Relaxed structures from a DFT study of the etch step (*O)(*Si)(*SiH)SiF + HF(g) + H2O(g) → (*O)(*Si)SiF2 + *SiH2 + H2O(g) (HF breaking the Si-Si dimer bond, with H2O as the proton's relay; O inserted in one of its back bonds) on Si(100)-(2×1), with one H on each dimer atom

They can include metastable forms and reference structures, such as a clean host or a free molecule. Learned potentials proposed many of the starting structures, and made any amorphous part.

A slab (FH23OSi56), relaxed in r2SCAN+rVV10 with the first 32 atoms held:
81
Lattice="10.8715 0 0 0 10.8715 0 0 0 27.5" pbc="T T F"
H 0.806 0.806 6.005
H 6.239 0.804 6
H 1.912 1.912 6.005
H 7.35 1.914 6
H 3.524 3.524 6.005
H 8.957 3.522 6
H 4.63 4.63 6.005
H 10.068 4.632 6
H 0.804 6.239 6
H 6.242 6.242 6.005
H 7.348 7.348 6.005
H 1.914 7.35 6
H 3.522 8.957 6
H 8.959 8.959 6.005
H 4.632 10.068 6
H 10.066 10.066 6.005
Si 0 0 6.928
Si 5.436 0 6.928
Si 2.718 2.718 6.928
Si 8.154 2.718 6.928
Si 0 5.436 6.928
Si 5.436 5.436 6.928
Si 2.718 8.154 6.928
Si 8.154 8.154 6.928
Si 4.077 1.359 8.287
Si 9.513 1.359 8.287
Si 1.359 4.077 8.287
Si 6.795 4.077 8.287
Si 4.077 6.795 8.287
Si 9.513 6.795 8.287
Si 1.359 9.513 8.287
Si 6.795 9.513 8.287
Si 8.128 0.024 9.642
Si 5.451 2.699 9.646
Si 10.856 2.736 9.641
Si 8.171 5.414 9.631
Si 2.698 5.457 9.645
Si 0.032 8.12 9.641
Si 5.409 8.18 9.646
Si 2.737 10.859 9.655
Si 1.37 1.383 10.947
Si 4.079 4.086 10.932
Si 6.8 6.796 10.91
Si 9.521 9.508 10.898
Si 6.78 1.354 11.079
Si 9.499 4.066 11.053
Si 1.361 6.779 11.091
Si 4.07 9.513 11.092
Si 5.465 5.427 12.236
Si 8.157 8.163 12.218
Si 0.012 10.852 12.218
Si 2.716 2.768 12.29
Si 5.418 0.011 12.499
Si 8.16 2.703 12.459
Si 10.831 5.424 12.458
Si 2.722 8.14 12.496
Si 9.545 1.217 13.684
Si 6.766 4.146 13.718
Si 4.236 6.76 13.716
Si 9.438 6.881 13.705
Si 6.879 9.446 13.708
Si 1.29 9.582 13.726
Si 3.995 1.462 13.762
Si 1.257 3.93 13.754
Si 0.405 2.111 14.941
Si 7.677 5.946 14.941
Si 6.003 7.672 14.94
Si 10.37 8.653 14.94
Si 8.651 10.336 14.938
Si 2.192 0.503 14.957
Si 5.049 3.183 14.994
O 2.023 4.749 14.979
Si 3.599 5.085 15.222
H 0.022 2.535 16.319
H 5.522 2.732 16.337
H 8.066 5.567 16.331
H 5.598 8.046 16.325
H 10.743 8.263 16.331
H 8.277 10.747 16.323
H 2.558 0.119 16.352
F 3.711 5.602 16.731

A slab (F2H26O2Si56), relaxed in r2SCAN+rVV10 with the first 32 atoms held:
86
Lattice="10.8715 0 0 0 10.8715 0 0 0 27.5" pbc="T T F"
H 0.806 0.806 6.005
H 6.239 0.804 6
H 1.912 1.912 6.005
H 7.35 1.914 6
H 3.524 3.524 6.005
H 8.957 3.522 6
H 4.63 4.63 6.005
H 10.068 4.632 6
H 0.804 6.239 6
H 6.242 6.242 6.005
H 7.348 7.348 6.005
H 1.914 7.35 6
H 3.522 8.957 6
H 8.959 8.959 6.005
H 4.632 10.068 6
H 10.066 10.066 6.005
Si 0 0 6.928
Si 5.436 0 6.928
Si 2.718 2.718 6.928
Si 8.154 2.718 6.928
Si 0 5.436 6.928
Si 5.436 5.436 6.928
Si 2.718 8.154 6.928
Si 8.154 8.154 6.928
Si 4.077 1.359 8.287
Si 9.513 1.359 8.287
Si 1.359 4.077 8.287
Si 6.795 4.077 8.287
Si 4.077 6.795 8.287
Si 9.513 6.795 8.287
Si 1.359 9.513 8.287
Si 6.795 9.513 8.287
Si 8.129 0.024 9.642
Si 5.45 2.7 9.646
Si 10.858 2.737 9.642
Si 8.175 5.413 9.631
Si 2.695 5.456 9.646
Si 0.03 8.12 9.641
Si 5.411 8.178 9.645
Si 2.736 10.859 9.653
Si 1.372 1.383 10.947
Si 4.073 4.084 10.934
Si 6.807 6.798 10.908
Si 9.519 9.506 10.9
Si 6.784 1.361 11.077
Si 9.507 4.07 11.055
Si 1.348 6.769 11.093
Si 4.069 9.512 11.088
Si 5.472 5.423 12.224
Si 8.163 8.16 12.226
Si 0.011 10.853 12.216
Si 2.704 2.773 12.298
Si 5.418 0.018 12.487
Si 8.172 2.708 12.458
Si 10.824 5.423 12.485
Si 2.711 8.134 12.481
Si 9.557 1.226 13.688
Si 6.783 4.157 13.713
Si 4.241 6.771 13.687
Si 9.422 6.872 13.736
Si 6.876 9.459 13.694
Si 1.291 9.577 13.718
Si 3.996 1.461 13.754
Si 1.247 3.923 13.783
Si 2.202 0.489 14.949
Si 5.985 7.695 14.918
Si 10.357 8.666 14.928
Si 8.642 10.351 14.93
Si 0.418 2.094 14.967
Si 5.083 3.167 14.981
O 2.077 4.731 14.972
Si 7.643 5.966 14.964
Si 3.652 5.072 15.175
F 10.39 5.056 16.013
H 2.576 0.088 16.339
H 5.542 2.731 16.334
H 5.554 8.073 16.297
H 10.724 8.318 16.337
H 8.271 10.753 16.319
H 0.047 2.444 16.364
H 7.928 5.61 16.378
H 0.158 5.426 16.643
F 3.712 5.604 16.71
H 2.019 5.927 17.443
H 0.969 7.04 17.612
O 1.089 6.086 17.665

A slab (F2H26O2Si56), relaxed in r2SCAN+rVV10 with the first 32 atoms held:
86
Lattice="10.8715 0 0 0 10.8715 0 0 0 27.5" pbc="T T F"
H 0.806 0.806 6.005
H 6.239 0.804 6
H 1.912 1.912 6.005
H 7.35 1.914 6
H 3.524 3.524 6.005
H 8.957 3.522 6
H 4.63 4.63 6.005
H 10.068 4.632 6
H 0.804 6.239 6
H 6.242 6.242 6.005
H 7.348 7.348 6.005
H 1.914 7.35 6
H 3.522 8.957 6
H 8.959 8.959 6.005
H 4.632 10.068 6
H 10.066 10.066 6.005
Si 0 0 6.928
Si 5.436 0 6.928
Si 2.718 2.718 6.928
Si 8.154 2.718 6.928
Si 0 5.436 6.928
Si 5.436 5.436 6.928
Si 2.718 8.154 6.928
Si 8.154 8.154 6.928
Si 4.077 1.359 8.287
Si 9.513 1.359 8.287
Si 1.359 4.077 8.287
Si 6.795 4.077 8.287
Si 4.077 6.795 8.287
Si 9.513 6.795 8.287
Si 1.359 9.513 8.287
Si 6.795 9.513 8.287
Si 8.127 0.024 9.641
Si 5.45 2.697 9.647
Si 10.858 2.736 9.641
Si 8.172 5.415 9.629
Si 2.698 5.454 9.645
Si 0.032 8.119 9.64
Si 5.409 8.182 9.646
Si 2.737 10.862 9.656
Si 4.078 4.084 10.935
Si 6.801 6.797 10.906
Si 9.522 9.509 10.895
Si 1.373 1.388 10.953
Si 9.497 4.063 11.05
Si 6.777 1.353 11.081
Si 1.361 6.777 11.09
Si 4.071 9.516 11.093
Si 5.471 5.426 12.23
Si 8.157 8.165 12.215
Si 0.012 10.851 12.215
Si 2.723 2.767 12.306
Si 5.414 0.015 12.507
Si 8.159 2.702 12.457
Si 10.829 5.42 12.455
Si 2.72 8.141 12.49
Si 9.549 1.22 13.679
Si 6.761 4.14 13.715
Si 4.238 6.761 13.702
Si 9.437 6.879 13.7
Si 6.881 9.446 13.708
Si 1.296 9.588 13.722
Si 3.993 1.459 13.788
Si 1.253 3.929 13.759
Si 0.408 2.101 14.95
Si 7.677 5.94 14.935
Si 6.005 7.668 14.935
Si 10.374 8.653 14.929
Si 8.655 10.338 14.935
Si 2.191 0.493 14.981
Si 5.05 3.186 15.011
O 2.004 4.792 14.983
Si 3.605 5.088 15.205
H 10.852 2.523 16.315
H 5.548 2.763 16.349
H 8.069 5.564 16.325
H 5.595 8.038 16.32
H 10.747 8.258 16.32
H 8.285 10.744 16.322
H 2.543 0.063 16.361
F 3.688 5.656 16.709
H 1.095 4.894 16.869
F 2.786 2.743 17.121
H 2.168 3.409 17.459
O 1.224 4.602 17.784
H 1.806 5.272 18.159

A slab (F2H26O2Si56), relaxed in r2SCAN+rVV10 with the first 32 atoms held:
86
Lattice="10.8715 0 0 0 10.8715 0 0 0 27.5" pbc="T T F"
H 0.806 0.806 6.005
H 6.239 0.804 6
H 1.912 1.912 6.005
H 7.35 1.914 6
H 3.524 3.524 6.005
H 8.957 3.522 6
H 4.63 4.63 6.005
H 10.068 4.632 6
H 0.804 6.239 6
H 6.242 6.242 6.005
H 7.348 7.348 6.005
H 1.914 7.35 6
H 3.522 8.957 6
H 8.959 8.959 6.005
H 4.632 10.068 6
H 10.066 10.066 6.005
Si 0 0 6.928
Si 5.436 0 6.928
Si 2.718 2.718 6.928
Si 8.154 2.718 6.928
Si 0 5.436 6.928
Si 5.436 5.436 6.928
Si 2.718 8.154 6.928
Si 8.154 8.154 6.928
Si 4.077 1.359 8.287
Si 9.513 1.359 8.287
Si 1.359 4.077 8.287
Si 6.795 4.077 8.287
Si 4.077 6.795 8.287
Si 9.513 6.795 8.287
Si 1.359 9.513 8.287
Si 6.795 9.513 8.287
Si 8.124 0.024 9.64
Si 5.45 2.698 9.647
Si 10.861 2.735 9.642
Si 8.173 5.414 9.631
Si 2.698 5.453 9.645
Si 0.032 8.119 9.641
Si 5.409 8.184 9.644
Si 2.737 10.86 9.656
Si 4.074 4.08 10.936
Si 6.799 6.8 10.904
Si 9.517 9.508 10.893
Si 1.376 1.387 10.953
Si 6.776 1.352 11.081
Si 9.504 4.066 11.052
Si 1.362 6.775 11.09
Si 4.071 9.516 11.094
Si 5.461 5.434 12.224
Si 8.159 8.161 12.217
Si 0.005 10.854 12.208
Si 2.728 2.757 12.311
Si 5.411 0.018 12.509
Si 8.16 2.704 12.451
Si 10.839 5.417 12.463
Si 2.721 8.139 12.489
Si 9.549 1.227 13.681
Si 6.76 4.149 13.694
Si 4.226 6.752 13.713
Si 9.442 6.877 13.703
Si 6.876 9.447 13.705
Si 1.287 9.586 13.706
Si 4.002 1.457 13.805
Si 1.265 3.923 13.768
Si 7.682 5.933 14.93
Si 6.009 7.656 14.917
Si 10.38 8.648 14.932
Si 8.662 10.331 14.917
Si 2.182 0.484 14.967
Si 0.408 2.105 14.955
Si 5.072 3.194 15.007
O 2.034 4.741 14.99
Si 3.607 5.082 15.239
H 2.487 0.022 16.347
H 0.01 2.525 16.329
H 5.643 2.797 16.322
H 8.058 5.555 16.324
H 5.607 8.015 16.316
H 10.751 8.271 16.326
H 8.293 10.741 16.313
O 5.324 0.032 16.714
F 3.72 5.638 16.732
H 6.278 0.147 16.801
H 5.17 9.959 16.835
H 4.305 1.144 17.422
F 3.705 1.808 17.729

A slab (F2H26O2Si56), relaxed in r2SCAN+rVV10 with the first 32 atoms held:
86
Lattice="10.8715 0 0 0 10.8715 0 0 0 27.5" pbc="T T F"
H 0.806 0.806 6.005
H 6.239 0.804 6
H 1.912 1.912 6.005
H 7.35 1.914 6
H 3.524 3.524 6.005
H 8.957 3.522 6
H 4.63 4.63 6.005
H 10.068 4.632 6
H 0.804 6.239 6
H 6.242 6.242 6.005
H 7.348 7.348 6.005
H 1.914 7.35 6
H 3.522 8.957 6
H 8.959 8.959 6.005
H 4.632 10.068 6
H 10.066 10.066 6.005
Si 0 0 6.928
Si 5.436 0 6.928
Si 2.718 2.718 6.928
Si 8.154 2.718 6.928
Si 0 5.436 6.928
Si 5.436 5.436 6.928
Si 2.718 8.154 6.928
Si 8.154 8.154 6.928
Si 4.077 1.359 8.287
Si 9.513 1.359 8.287
Si 1.359 4.077 8.287
Si 6.795 4.077 8.287
Si 4.077 6.795 8.287
Si 9.513 6.795 8.287
Si 1.359 9.513 8.287
Si 6.795 9.513 8.287
Si 8.124 0.024 9.64
Si 5.45 2.699 9.647
Si 10.861 2.735 9.642
Si 8.173 5.414 9.631
Si 2.698 5.452 9.645
Si 0.032 8.119 9.641
Si 5.409 8.184 9.644
Si 2.737 10.86 9.656
Si 4.074 4.08 10.937
Si 6.8 6.801 10.904
Si 9.517 9.508 10.892
Si 1.376 1.387 10.953
Si 6.776 1.352 11.081
Si 9.505 4.066 11.052
Si 1.362 6.774 11.09
Si 4.071 9.516 11.094
Si 5.461 5.436 12.223
Si 8.158 8.162 12.217
Si 0.004 10.855 12.208
Si 2.728 2.757 12.312
Si 5.411 0.018 12.51
Si 8.161 2.704 12.45
Si 10.84 5.417 12.465
Si 2.721 8.137 12.489
Si 9.549 1.227 13.681
Si 6.762 4.151 13.69
Si 4.226 6.752 13.715
Si 9.442 6.877 13.703
Si 6.876 9.447 13.706
Si 1.286 9.585 13.703
Si 4.003 1.456 13.807
Si 1.266 3.922 13.77
Si 7.682 5.933 14.929
Si 6.008 7.658 14.919
Si 10.379 8.65 14.931
Si 8.66 10.332 14.919
Si 2.181 0.482 14.966
Si 0.408 2.103 14.956
Si 5.076 3.195 15.005
O 2.036 4.738 14.992
Si 3.609 5.081 15.241
H 2.48 0.009 16.343
H 0.011 2.522 16.331
H 5.66 2.8 16.316
H 8.057 5.554 16.323
H 5.609 8.016 16.318
H 10.751 8.273 16.326
H 8.291 10.742 16.315
O 5.28 0.069 16.748
F 3.722 5.636 16.734
H 6.232 0.18 16.846
H 5.114 10.003 16.902
H 4.244 1.216 17.379
F 3.635 1.891 17.642

A slab (F2H24OSi56), relaxed in r2SCAN+rVV10 with the first 32 atoms held:
83
Lattice="10.8715 0 0 0 10.8715 0 0 0 27.5" pbc="T T F"
H 0.806 0.806 6.005
H 6.239 0.804 6
H 1.912 1.912 6.005
H 7.35 1.914 6
H 3.524 3.524 6.005
H 8.957 3.522 6
H 4.63 4.63 6.005
H 10.068 4.632 6
H 0.804 6.239 6
H 6.242 6.242 6.005
H 7.348 7.348 6.005
H 1.914 7.35 6
H 3.522 8.957 6
H 8.959 8.959 6.005
H 4.632 10.068 6
H 10.066 10.066 6.005
Si 0 0 6.928
Si 5.436 0 6.928
Si 2.718 2.718 6.928
Si 8.154 2.718 6.928
Si 0 5.436 6.928
Si 5.436 5.436 6.928
Si 2.718 8.154 6.928
Si 8.154 8.154 6.928
Si 4.077 1.359 8.287
Si 9.513 1.359 8.287
Si 1.359 4.077 8.287
Si 6.795 4.077 8.287
Si 4.077 6.795 8.287
Si 9.513 6.795 8.287
Si 1.359 9.513 8.287
Si 6.795 9.513 8.287
Si 2.729 0.003 9.64
Si 8.129 0.024 9.64
Si 5.456 2.698 9.644
Si 10.864 2.736 9.647
Si 8.164 5.417 9.647
Si 2.694 5.458 9.646
Si 0.031 8.121 9.639
Si 5.419 8.157 9.643
Si 4.068 4.074 10.926
Si 9.516 9.504 10.897
Si 1.378 1.387 10.966
Si 6.77 6.764 10.96
Si 4.073 9.522 11.028
Si 6.791 1.364 11.077
Si 9.519 4.077 11.056
Si 1.361 6.785 11.091
Si 8.159 8.149 12.219
Si 0 10.859 12.219
Si 2.747 2.762 12.315
Si 5.406 5.38 12.302
Si 2.716 8.202 12.437
Si 5.418 10.853 12.44
Si 8.168 2.731 12.456
Si 10.853 5.424 12.485
Si 9.556 1.25 13.685
Si 4.016 1.384 13.734
Si 4.217 6.863 13.673
Si 9.43 6.872 13.722
Si 6.892 9.467 13.682
Si 1.269 9.579 13.72
Si 1.314 3.933 13.781
Si 6.748 4.118 13.761
Si 0.439 2.111 14.946
Si 6.008 7.713 14.922
Si 10.345 8.665 14.943
Si 8.651 10.363 14.918
Si 2.203 0.472 14.952
O 2.102 4.708 15.017
Si 7.651 5.951 14.953
Si 5.481 2.632 15.075
Si 3.014 5.969 15.416
H 6.446 1.679 15.699
F 2.074 7.107 16.01
H 4.751 3.318 16.168
H 2.573 0.084 16.343
H 0.056 2.519 16.329
H 5.577 8.09 16.299
H 8.27 10.747 16.308
H 8.031 5.607 16.354
H 10.672 8.323 16.353
F 3.93 5.55 16.64
